Relaxed structures: amorphous Hf52Si28Nb20 oxide

A learned potential made each cell by melting and quenching, and DFT then relaxed it at 0 K.

A cell of the glass, with its volume free (Hf17Nb6O67Si9), relaxed in r2SCAN+rVV10:
99
Lattice="11.0215 0 0 0 11.0215 0 0 0 11.0215" pbc="T T T"
O 3.673 5.042 0.126
O 8.956 2.954 0.33
O 9.532 9.089 0.321
O 1.039 8.545 0.443
O 3.628 10.345 0.405
O 7.738 5.446 0.483
Nb 5.226 8.665 0.612
O 4.469 1.684 0.777
Si 5.647 2.675 1.351
O 10.588 0.991 1.51
O 9.989 6.384 1.469
O 4.711 7.163 1.578
Hf 10.935 9.961 1.616
Hf 8.597 1.21 1.847
Si 8.43 6.112 1.812
O 2.127 6.593 1.802
Nb 3.231 0.318 2.069
O 6.703 1.719 2.068
O 6.072 9.452 2.091
O 7.868 7.534 2.23
O 5.097 3.829 2.294
Hf 3.909 5.391 2.303
O 1.738 10.39 2.438
O 2.541 1.98 2.494
O 8.887 10.389 2.678
O 2.281 4.435 3.028
O 8.079 5.05 2.981
O 10.966 8.315 3.005
Nb 0.698 6.616 3.087
Hf 7.633 9.036 3.421
O 9.061 2.412 3.464
O 10.703 5.005 3.455
O 4.315 10.961 3.491
Si 2.242 2.991 3.721
O 0.754 2.615 4.237
O 3.359 8.327 4.172
Nb 10.144 3.508 4.395
O 4.304 5.513 4.351
Si 7.599 5.308 4.512
O 1.507 6.567 4.709
O 7.144 6.85 4.68
O 6.562 4.187 4.945
Nb 4.372 9.615 4.925
O 6.3 9.593 4.891
O 3.257 2.789 4.975
O 8.944 4.922 5.406
O 8.571 8.996 5.487
Hf 4.779 3.927 5.682
Hf 3.323 6.772 5.664
O 10.53 0.43 6.072
O 3.404 10.587 6.148
O 4.924 7.983 6.167
O 10.287 3.072 6.349
Hf 6.939 8 6.342
O 5.183 1.863 6.425
Hf 9.938 9.708 6.783
O 3.752 5.152 6.931
O 10.715 7.826 6.858
Si 10.898 1.68 7.029
O 1.482 1.861 7.148
O 7.856 2.636 7.131
O 2.427 7.688 7.152
Hf 3.293 1.224 7.251
O 7.627 6.177 7.321
Hf 8.867 4.345 7.424
Si 6.342 2.32 7.553
O 5.691 3.836 7.704
Si 1.013 8.08 7.715
O 0.924 9.706 8.053
O 6.777 8.33 8.335
O 8.863 9.986 8.339
O 10.562 4.696 8.445
O 10.23 1.529 8.488
O 6.241 1.259 8.753
O 3.358 10.922 8.842
O 3.829 2.431 8.932
Hf 4.127 4.453 8.967
O 2.18 5.053 9.053
Nb 7.146 6.653 9.199
O 7.937 4.505 9.273
O 1.053 7.585 9.288
O 5.464 5.908 9.375
Si 0.701 4.49 9.545
O 8.975 7.275 9.529
Hf 2.036 9.631 9.883
Hf 4.776 0.745 10.014
Hf 7.998 9.697 10.068
O 0.731 3.032 10.214
O 3.559 8.151 10.303
O 6.036 10.265 10.437
Hf 10.505 1.512 10.457
O 0.771 10.958 10.653
Si 7.81 3.951 10.795
O 0.537 5.586 10.766
Hf 2.433 6.542 10.781
Hf 10.469 7.37 10.759
O 6.774 7.939 10.812
O 8.591 0.441 10.875
O 6.315 3.294 10.987

A cell of the glass, with its volume free (Hf16Nb6O65Si9), relaxed in r2SCAN+rVV10:
96
Lattice="10.927 0 0 0 10.927 0 0 0 10.927" pbc="T T T"
O 7.852 0.15 0.024
O 8.704 8.398 0.016
O 10.799 5.968 0.141
O 3.379 9.461 0.089
Nb 1.34 10.587 0.316
Si 0.188 4.411 0.59
O 10.485 10.659 0.588
O 7.037 3.506 0.904
O 1.131 8.595 0.946
Hf 2.923 7.774 1.165
O 9.852 3.965 1.49
O 1.584 4.397 1.451
Hf 8.583 10 1.601
O 6.769 9.195 1.913
O 1.799 0.487 1.965
O 7.862 6.231 1.957
Hf 8.131 4.28 2.317
O 9.404 8.429 2.6
O 2.198 6.678 2.687
Si 2.019 5.053 2.828
O 3.667 8.787 2.847
O 8.441 0.481 2.955
O 5.141 6.675 3.083
Si 8.55 7.171 3.083
O 3.455 4.502 3.336
Hf 5.659 8.731 3.385
Si 1.49 0.708 3.567
O 0.031 1.291 3.909
O 0.851 4.858 3.914
O 9.393 5.998 3.909
O 5.572 10.677 3.95
O 8.614 3.291 4.051
O 7.394 7.667 4.167
O 2.535 1.776 4.254
O 6.43 4.669 4.344
Hf 2.192 8.328 4.306
O 1.686 10.22 4.283
Nb 4.699 5.495 4.386
O 0.442 7.537 4.45
Hf 9.115 1.418 4.496
Si 10.88 6.019 4.6
O 3.499 6.954 5.144
O 6.767 1.957 5.243
Nb 6.124 0.286 5.599
O 5.683 8.812 5.709
O 8.199 10.76 5.704
Hf 7.469 3.817 5.883
O 3.936 3.956 5.853
Nb 2.914 2.356 6.003
O 0.049 5.663 6.146
O 4.423 0.949 6.24
Hf 7.237 7.333 6.212
O 5.434 6.154 6.376
O 2.425 8.774 6.394
O 9.014 2.489 6.528
O 8.898 8.353 6.521
O 8.267 5.624 6.572
O 10.636 10.284 6.58
O 1.399 2.962 6.746
Si 9.084 9.922 6.817
Hf 4.226 7.912 6.863
O 2.365 0.689 7.465
O 6.187 0.011 7.6
O 6.369 3.843 7.561
Hf 1.335 9.977 7.588
Hf 9.976 5.874 7.758
Hf 4.454 4.577 7.863
Si 9.535 2.529 8.083
O 3.674 2.628 8.092
O 3.505 6.514 8.119
O 6.651 7.822 8.132
O 8.608 10.379 8.315
Hf 4.396 0.728 8.368
O 10.769 1.569 8.401
O 9.836 4.084 8.431
O 3.962 9.332 8.469
O 0.798 6.758 8.705
O 2.312 4.524 8.759
Hf 1.558 2.541 8.883
O 9.236 7.347 8.905
O 8.244 2.222 9.07
Si 2.239 6.087 9.102
Nb 7.287 0.487 9.3
O 5.811 1.888 9.394
O 0.805 9.395 9.42
O 4.997 4.59 9.734
Hf 6.691 3.682 9.898
O 7.524 5.629 9.91
Nb 7.389 7.417 9.852
O 2.207 0.902 10.027
Si 4.63 9.225 10.005
O 5.492 10.571 9.967
O 0.535 3.348 10.37
Hf 10.644 7.814 10.378
O 5.515 7.946 10.473
O 2.677 6.569 10.568

A cell of the glass, with its volume free (Hf17Nb6O67Si9), relaxed in r2SCAN+rVV10:
99
Lattice="11.2263 0 0 0 11.2263 0 0 0 11.2263" pbc="T T T"
Hf 2.352 8.191 0.043
Hf 1.398 0.148 0.205
O 6.238 3.355 0.404
Hf 5.095 1.718 0.475
O 7.865 9.597 0.52
O 1.252 4.047 0.718
O 4.89 5.652 0.694
O 6.743 0.591 0.9
Hf 10.804 5.352 0.942
O 9.214 6.743 0.872
Nb 7.768 7.806 1.144
O 1.041 9.483 1.202
O 3.619 7.731 1.488
O 9.698 3.927 1.628
O 9.934 10.551 1.806
Si 4.684 6.609 1.95
O 1.313 0.823 2.053
O 4.231 0.845 2.086
O 6.18 7.264 2.266
Hf 7.994 10.94 2.316
Si 11.114 9.639 2.405
O 8.464 1.559 2.725
O 0.335 5.711 2.749
O 10.779 8.125 2.848
O 8.169 8.688 2.822
O 5.843 10.077 2.824
O 4.209 5.713 3.221
Si 4.491 10.923 3.169
Hf 9.619 2.974 3.326
O 3.211 9.906 3.434
O 0.399 2.812 3.618
Si 0.393 7.003 3.661
Nb 0.837 1.045 3.908
O 1.92 7.534 3.861
O 0.264 10.322 3.851
O 5.963 4.129 4.13
Hf 6.653 8.671 4.149
O 4.628 7.892 4.276
Si 3.119 8.499 4.279
O 7.813 10.701 4.413
O 4.73 0.262 4.7
O 8.608 4.041 4.659
O 10.245 1.082 4.766
Nb 5.281 5.823 4.828
O 6.844 6.776 4.867
O 10.885 6.763 5.11
Si 7.134 3.679 5.177
O 2.088 0.841 5.269
O 7.05 2.157 5.645
Hf 9.626 10.655 5.704
O 8.742 8.648 5.774
Hf 6.417 0.362 5.935
O 2.876 8.884 5.868
O 6.035 9.444 5.98
Hf 3.338 10.865 6.305
O 6.57 4.618 6.404
O 11.018 9.213 6.425
O 4.511 6.228 6.523
Nb 10.045 7.385 6.667
O 8.019 10.907 6.955
O 4.847 0.546 7.298
O 1.874 6.556 7.424
O 8.233 6.952 7.426
Hf 7.375 8.85 7.377
O 10.538 0.198 7.562
O 10.48 5.529 7.594
Hf 3.497 7.588 7.667
O 4.04 9.497 7.935
O 2.14 11.069 7.986
Hf 6.746 5.613 8.065
O 5.894 7.609 8.346
Hf 0.557 9.731 8.281
O 10.239 2.953 8.42
O 10.625 7.908 8.452
Si 9.792 4.5 8.696
O 8.204 4.556 8.776
Hf 0.748 6.36 9.038
Nb 10.347 1.208 9.148
O 7.9 9.497 9.1
O 1.784 4.453 9.219
O 1.744 8.336 9.174
Hf 3.967 10.992 9.269
O 5.531 4.95 9.465
O 5.548 0.906 9.898
O 8.719 0.964 9.881
O 3.942 7.463 9.895
Si 5.474 8.024 9.911
O 10.493 5.077 10.046
O 0.016 10.708 9.964
O 5.43 9.643 10.14
Hf 7.186 10.886 10.324
O 0.524 1.862 10.417
Nb 2.003 3.253 10.546
O 2.989 1.291 10.641
O 6.614 7.374 10.838
O 2.848 10.098 10.753
O 3.91 3.481 10.973
Si 5.253 4.447 10.961
O 1.012 6.719 11.084

A cell of the glass, with its volume free (Hf16Nb8O70Si9), relaxed in r2SCAN+rVV10:
103
Lattice="11.3178 0 0 0 11.3178 0 0 0 11.3178" pbc="T T T"
Si 5.696 6.438 0.234
Hf 0.805 8.303 0.346
Hf 8.672 6.73 0.411
O 1.682 0.872 0.841
O 3.377 3.103 0.881
O 0.042 2.912 1.018
O 10.102 8.215 1.049
O 5.197 9.83 1.037
O 4.51 5.853 1.149
Si 8.36 0.347 1.234
O 6.737 7.287 1.209
Hf 11.147 4.931 1.341
O 8.045 10.079 1.432
O 1.158 6.57 1.453
O 2.644 8.661 1.508
O 0.486 9.977 1.576
O 9.914 0.295 1.729
O 7.232 1.15 2.03
O 9.503 6.083 2.22
Hf 0.425 1.294 2.256
Hf 3.12 6.748 2.348
O 8.311 3.536 2.415
Hf 6.575 8.984 2.353
Nb 10.036 9.577 2.467
Si 7.081 2.569 2.829
O 5.568 3.063 2.824
Hf 3.586 3.29 2.803
O 4.801 7.889 3.139
O 8.375 8.171 3.131
O 1.708 2.536 3.197
O 2.728 5.026 3.164
Nb 1.706 9.632 3.188
O 11.025 4.402 3.364
Si 8.984 6.716 3.649
O 11.311 8.857 3.657
O 1.093 11.259 3.707
O 3.458 10.144 3.82
O 10.43 1.996 3.971
O 9.389 10.602 3.991
O 2.354 7.765 4.111
O 6.082 9.783 4.105
Hf 9.205 3.803 4.274
O 8.124 5.538 4.341
Si 4.617 9.108 4.268
O 7.57 2.299 4.388
O 10.122 7.103 4.703
Hf 1.113 3.826 4.789
O 3.157 3.258 5.009
Nb 9.748 0.689 5.193
O 1.673 5.567 5.55
O 5.176 1.822 5.791
O 10.412 4.79 5.844
O 4.291 8.518 5.752
Nb 2.546 7.111 5.977
O 8.084 0.076 6.151
O 9.135 2.533 6.17
O 11.06 0.187 6.25
Si 3.765 2.426 6.263
Hf 6.996 1.994 6.375
O 8.518 8.458 6.367
O 0.594 2.878 6.55
O 3.962 5.999 6.609
Hf 10.151 6.834 6.607
O 2.833 1.191 6.686
O 0.851 7.617 6.755
O 5.751 10.481 6.882
O 6.87 3.731 7.238
Nb 7.652 9.788 7.154
O 3.929 3.467 7.511
Hf 10.281 3.721 7.537
Hf 1.15 1.125 7.671
O 8.841 5.695 7.712
Nb 4.79 9.112 7.681
O 3.023 8.207 7.835
Si 3.991 5.024 7.93
O 6.388 8.3 7.997
O 1.322 10.544 8.115
O 10.374 8.2 8.171
O 7.284 1.203 8.308
O 10.387 1.674 8.479
O 0.106 5.049 8.474
Hf 1.123 8.725 8.564
Hf 7.274 4.968 8.678
O 5.327 5.399 8.733
O 8.723 10.168 8.735
O 2.691 5.369 8.847
Nb 8.725 1.567 9.326
O 1.729 2.062 9.298
O 8.616 3.433 9.266
Si 9.623 8.932 9.413
O 4.594 10.036 9.407
Si 1.238 5.48 9.551
O 0.968 7.037 9.969
O 8.605 7.966 10.169
O 10.974 9.394 10.189
O 2.24 9.176 10.416
O 4.852 7.575 10.664
O 6.92 5.64 10.776
O 1.208 4.609 10.917
O 8.394 0.854 11.024
Nb 4.071 9.237 11.005
Hf 1.793 2.586 11.166
O 9.907 5.371 11.16

A cell of the glass, with its volume free (Hf17Nb6O67Si9), relaxed in r2SCAN+rVV10:
99
Lattice="10.8855 0 0 0 10.8855 0 0 0 10.8855" pbc="T T T"
O 9.568 0.893 0.212
O 10.751 5.321 0.238
Si 4.779 6.38 0.156
Si 10.22 6.886 0.232
O 1.401 0.821 0.303
O 4.207 2.84 0.345
O 8.61 6.962 0.286
O 4.289 7.913 0.469
O 2.139 6.191 0.678
O 4.056 0.163 0.779
Hf 0.141 10.224 0.794
Nb 7.947 1.778 0.89
O 6.897 3.32 0.885
Nb 5.432 9.882 0.977
O 6.655 0.484 1.197
O 10.847 7.96 1.275
Hf 2.414 8.106 1.263
Nb 2.649 1.68 1.405
O 1.524 3.247 1.593
O 4.928 5.589 1.552
Hf 0.975 5.073 1.951
Hf 5.326 3.742 2.099
O 7.085 8.939 2.112
O 1.641 9.548 2.348
O 8.644 1.935 2.565
O 9.951 5.397 2.7
O 4.405 9.268 2.651
O 10.167 10.318 2.653
O 3.769 2.817 2.894
O 2.138 1.017 2.994
O 1.518 6.926 3.11
O 6.403 3.692 3.697
O 1.881 4.678 3.811
Nb 7.653 8.655 3.792
Hf 0.473 8.836 3.776
Hf 9.66 0.947 3.964
O 7.395 6.775 4.028
O 9.574 7.903 3.957
O 0.149 2.259 4.08
Nb 9.152 5.926 4.243
Si 4.567 9.603 4.236
Hf 2.053 2.688 4.279
O 6.191 9.831 4.522
Si 1.611 6.148 4.658
O 8.588 10.14 4.695
O 3.87 0.04 4.864
O 8.805 4.207 4.965
O 4.18 8.316 5.083
O 0.442 10.379 5.131
O 0.055 5.743 5.197
O 1.506 7.733 5.32
O 8.359 1.647 5.414
Hf 6.977 3.386 5.522
O 3.607 3.03 5.674
O 3.037 5.823 5.656
Hf 7.32 0.044 6.114
O 5.974 1.704 6.071
O 0.99 3.55 6.072
O 5.527 4.683 6.228
Si 3.94 4.523 6.279
O 2.013 1.229 6.363
O 8.874 6.209 6.503
Si 1.208 10.707 6.508
Hf 4.192 1.019 6.571
O 7.542 8.612 6.559
Hf 10.081 4.312 6.703
Hf 3.165 7.758 6.682
O 2.259 9.582 7.109
Si 8.75 7.662 7.194
O 5.44 10.422 7.243
O 8.098 3.62 7.376
O 10.157 8.374 7.35
Hf 1.561 2.871 7.839
O 3.234 4.469 7.752
O 4.785 7.677 7.847
O 0.291 10.806 7.84
O 8.114 10.883 7.94
O 10.512 2.384 8.08
O 0.386 4.86 8.166
Hf 6.199 8.864 8.25
O 2.06 7.223 8.341
O 3.554 1.963 8.365
O 7.92 7.474 8.671
Hf 0.708 8.832 8.71
Si 7.545 3.572 8.903
Hf 9.59 0.766 8.987
O 5.91 3.548 8.969
Nb 4.068 3.505 9.496
O 8.125 4.939 9.557
Hf 1.567 5.674 9.552
O 10.835 7.164 9.642
O 8.13 2.258 9.665
O 2.058 3.623 9.735
Si 7.721 6.434 9.946
O 10.18 9.802 9.869
O 3.915 5.476 9.969
O 6.025 9.503 10.131
O 6.186 6.596 10.286
O 1.72 9.078 10.569

A cell of the glass, with its volume free (Hf17Nb6O67Si9), relaxed in r2SCAN+rVV10:
99
Lattice="10.7979 0 0 0 10.7979 0 0 0 10.7979" pbc="T T T"
Nb 9.855 0.271 0.094
Hf 3.969 6.128 0.1
O 8.226 1.253 0.377
Hf 0.116 8.057 0.438
O 4.242 8.068 0.404
O 2.812 2.561 0.47
O 9.013 7.376 0.526
O 3.617 0.119 0.727
O 0.379 1.311 0.812
Hf 1.432 4.129 0.788
Hf 5.221 9.593 0.886
O 7.775 5.141 1.079
Hf 7.511 2.952 1.241
O 9.774 9.686 1.364
O 2.704 5.378 1.636
O 6.926 8.738 1.725
Hf 2.199 0.948 1.831
O 5.162 6.082 1.874
O 10.677 4.476 2.1
O 6.261 1.467 2.244
O 1.526 9.958 2.325
O 0.329 7.696 2.394
Nb 8.571 8.368 2.382
O 9.108 2.414 2.495
O 1.627 2.785 2.643
Nb 6.825 5.615 2.65
O 4.923 9.923 2.883
O 6.776 3.849 3.013
O 2.919 7.785 2.976
Si 1.533 8.558 3.124
Nb 10.575 3.116 3.346
O 8.281 6.713 3.256
Hf 3.719 6.039 3.435
O 3.435 1.166 3.479
Nb 5.471 0.671 3.687
O 3.834 4.028 3.879
O 8.809 9.345 3.902
O 5.628 6.18 4.327
Nb 2.823 2.693 4.576
O 0.859 1.547 4.686
O 1.336 4.178 4.715
O 1.196 8.788 4.697
O 9.752 3.602 4.949
O 6.682 10.75 4.912
O 2.804 6.252 5.228
O 4.922 1.966 5.291
O 7.362 2.736 5.517
Si 1.551 5.409 5.734
O 8.117 5.282 5.838
O 0.243 6.482 5.769
Hf 8.213 9.82 5.789
O 9.533 0.516 5.958
Si 8.549 3.714 5.959
Si 0.637 8.148 6.036
Si 0.29 0.919 6.098
Hf 6.167 6.23 6.215
O 7.498 7.79 6.177
Si 5.954 2.665 6.322
O 2.803 2.671 6.417
O 9.905 8.566 6.395
O 5.654 4.231 6.81
O 1.142 10.509 6.785
O 4.907 7.525 6.881
Hf 9.083 6.73 6.97
O 0.411 2.128 7.264
O 1.747 4.947 7.297
O 1.467 8.005 7.428
O 9.015 3.409 7.486
O 6.371 2.011 7.791
O 7.443 10.084 7.756
Hf 2.243 3.092 8.276
O 7.429 5.669 8.294
Si 10.092 2.594 8.404
O 10.228 5.863 8.371
Si 4.574 8.03 8.37
O 3.743 9.405 8.42
Hf 1.839 9.86 8.559
O 4.165 3.141 8.817
O 8.667 7.763 8.751
O 2.497 1.041 8.946
Hf 6.272 4.02 8.945
Hf 1.421 6.329 8.892
O 3.672 6.789 8.942
Si 7.527 8.896 8.91
O 9.387 1.259 8.997
O 6.048 8.233 9.146
Hf 7.256 0.9 9.325
O 0.363 3.304 9.422
O 0.127 9.889 9.815
O 2.427 4.852 9.892
O 5.587 0.027 10.021
O 8.189 3.783 9.973
Hf 8.841 5.79 9.99
O 1.677 8.04 9.967
Hf 4.157 1.559 10.114
O 8.019 9.885 10.106
O 5.508 5.176 10.252
O 6.1 2.471 10.433
O 0.227 5.996 10.668
